Relaxed surfaces of Fe5Ni7 (P4/mmm)

Miller indices refer to the conventional cell with roughly a = 3.5 Å, c = 10.6 Å. A slab's termination, or an adsorbate's site, needn't be the most stable one. Unless it was free, the lattice is the bulk crystal's, which may come from another functional.

A (113) slab (30 Fe and 42 Ni atoms, net moment 117.4 μB), relaxed in r2SCAN:
72
Lattice="4.9997 0 0 2.4998 12.997 0 0 0 24.3891" pbc="T T F"
Ni 1.234 0.754 7.147
Ni 3.766 0.754 7.147
Fe 2.5 2.958 7.065
Fe 5 2.967 7.082
Ni 1.25 5.115 7.122
Ni 3.749 5.115 7.122
Fe 2.5 7.289 7.108
Fe 5 7.294 7.084
Ni 2.5 11.579 7.148
Fe 5 11.61 7.14
Ni 3.729 9.447 7.156
Ni 6.27 9.447 7.156
Fe 2.5 1.428 9.126
Ni 1.251 3.591 9.104
Ni 3.749 3.591 9.104
Fe 2.5 5.768 9.134
Fe 5 5.771 9.132
Ni 3.75 7.959 9.14
Ni 6.25 7.959 9.14
Fe 2.5 10.115 9.136
Ni 5 10.108 9.131
Ni 3.752 12.244 9.14
Ni 6.247 12.244 9.14
Fe 5 1.428 9.154
Ni 1.252 2.167 11.168
Ni 3.747 2.167 11.168
Fe 2.5 4.339 11.168
Fe 5 4.335 11.158
Ni 3.75 6.531 11.188
Ni 6.249 6.531 11.188
Ni 2.5 8.664 11.176
Fe 5 8.669 11.176
Ni 3.748 10.803 11.167
Ni 6.251 10.803 11.167
Fe 2.5 12.989 11.196
Fe 5 12.992 11.187
Ni 1.252 0.732 13.221
Ni 3.747 0.732 13.221
Fe 2.5 2.905 13.202
Fe 5 2.908 13.193
Ni 1.249 5.094 13.223
Ni 3.751 5.094 13.223
Fe 2.5 7.228 13.213
Ni 5 7.233 13.213
Ni 3.749 9.366 13.202
Ni 6.25 9.366 13.202
Fe 2.5 11.562 13.231
Fe 5 11.558 13.222
Fe 5 1.472 15.236
Ni 1.252 3.652 15.249
Ni 3.747 3.652 15.249
Ni 3.75 7.938 15.249
Ni 6.249 7.938 15.249
Fe 2.5 1.472 15.263
Ni 2.5 5.789 15.259
Fe 5 5.782 15.253
Fe 2.5 10.126 15.257
Fe 5 10.129 15.255
Ni 3.751 12.306 15.285
Ni 6.248 12.306 15.285
Ni 1.234 2.146 17.243
Ni 3.766 2.146 17.243
Fe 2.5 4.287 17.249
Ni 5 4.318 17.241
Ni 3.77 6.45 17.233
Ni 6.229 6.45 17.233
Fe 2.5 8.603 17.305
Fe 5 8.608 17.281
Ni 3.75 10.782 17.267
Ni 6.249 10.782 17.267
Fe 2.5 12.93 17.307
Fe 5 12.939 17.324

A (001) slab (5 Fe and 7 Ni atoms, net moment 19.6 μB), relaxed in r2SCAN with the first 4 atoms held:
12
Lattice="3.5353 0 0 0 3.5353 0 0 0 23.0211" pbc="T T F"
Fe 0 0 10.604
Fe 1.768 1.768 10.607
Ni 1.768 0 12.378
Ni 0 1.768 12.378
Fe 0 0 7.067
Ni 1.768 1.768 7.143
Ni 1.768 0 8.8
Ni 0 1.768 8.8
Fe 0 0 14.162
Fe 1.768 1.768 14.163
Ni 1.768 0 15.864
Ni 0 1.768 15.864

A (112) slab (25 Fe and 35 Ni atoms, net moment 98.8 μB), relaxed in r2SCAN with the first 24 atoms held:
60
Lattice="4.9997 0 0 0 11.7336 0 0 0 25.0726" pbc="T T F"
Ni 0 8.538 10.462
Fe 2.5 8.538 10.462
Ni 1.25 6.437 10.854
Ni 3.75 6.437 10.854
Fe 0 4.276 11.218
Fe 2.5 4.273 11.217
Ni 1.25 2.139 11.593
Ni 3.75 2.139 11.593
Fe 0 0.005 11.97
Fe 2.5 0.002 11.968
Ni 1.25 9.574 12.332
Ni 3.75 9.574 12.332
Fe 0 7.473 12.724
Ni 2.5 7.473 12.724
Ni 1.25 5.372 13.116
Ni 3.75 5.372 13.116
Fe 0 3.208 13.478
Fe 2.5 3.21 13.48
Ni 1.25 1.073 13.855
Ni 3.75 1.073 13.855
Fe 0 10.67 14.23
Fe 2.5 10.673 14.231
Ni 1.25 8.509 14.593
Ni 3.75 8.509 14.593
Ni 1.254 4.263 7.142
Ni 3.746 4.263 7.142
Fe 0 2.164 7.476
Fe 2.5 2.164 7.491
Ni 1.265 0.01 7.882
Ni 3.734 0.01 7.882
Fe 0 9.639 8.233
Ni 2.5 9.621 8.25
Ni 1.265 7.524 8.619
Ni 3.734 7.524 8.619
Fe 0 5.394 8.908
Fe 2.5 5.397 8.921
Ni 1.249 3.233 9.333
Ni 3.751 3.233 9.333
Fe 0 1.062 9.716
Fe 2.5 1.071 9.739
Ni 1.247 10.639 10.084
Ni 3.753 10.639 10.084
Ni 0 6.415 14.993
Fe 2.5 6.405 14.989
Ni 1.248 4.302 15.359
Ni 3.751 4.302 15.359
Fe 0 2.132 15.747
Fe 2.5 2.116 15.732
Ni 1.248 11.667 16.161
Ni 3.752 11.667 16.161
Fe 0 9.564 16.532
Fe 2.5 9.564 16.5
Ni 1.27 7.435 16.816
Ni 3.729 7.435 16.816
Fe 0 5.326 17.209
Ni 2.5 5.348 17.194
Ni 1.27 3.242 17.57
Ni 3.73 3.242 17.57
Fe 0 1.13 17.885
Fe 2.5 1.1 17.877

A (100) slab (15 Fe and 21 Ni atoms, net moment 59.3 μB), relaxed in r2SCAN with the first 12 atoms held:
36
Lattice="3.5353 0 0 0 10.6151 0 0 0 22.9783" pbc="T T F"
Fe 0 0 10.605
Ni 1.768 1.734 10.605
Fe 0 3.534 10.605
Ni 1.768 5.308 10.605
Fe 0 7.081 10.605
Ni 1.768 8.881 10.605
Ni 1.768 0 12.373
Ni 0 1.734 12.373
Fe 1.768 3.537 12.373
Ni 0 5.308 12.373
Fe 1.768 7.078 12.373
Ni 0 8.881 12.373
Fe 0 3.484 7.046
Fe 0 7.131 7.046
Fe 0 0 7.073
Ni 1.768 5.308 7.128
Ni 1.768 1.77 7.167
Ni 1.768 8.845 7.167
Ni 1.768 0 8.812
Ni 0 1.738 8.843
Fe 1.768 3.549 8.846
Ni 0 5.308 8.815
Fe 1.768 7.066 8.846
Ni 0 8.877 8.843
Ni 1.768 1.763 14.141
Fe 0 3.536 14.142
Fe 0 7.08 14.142
Ni 1.768 8.852 14.141
Fe 0 0 14.154
Ni 1.768 5.308 14.151
Ni 1.768 0 15.836
Ni 0 1.756 15.816
Ni 0 8.859 15.816
Fe 1.768 3.545 15.936
Ni 0 5.308 15.854
Fe 1.768 7.07 15.936
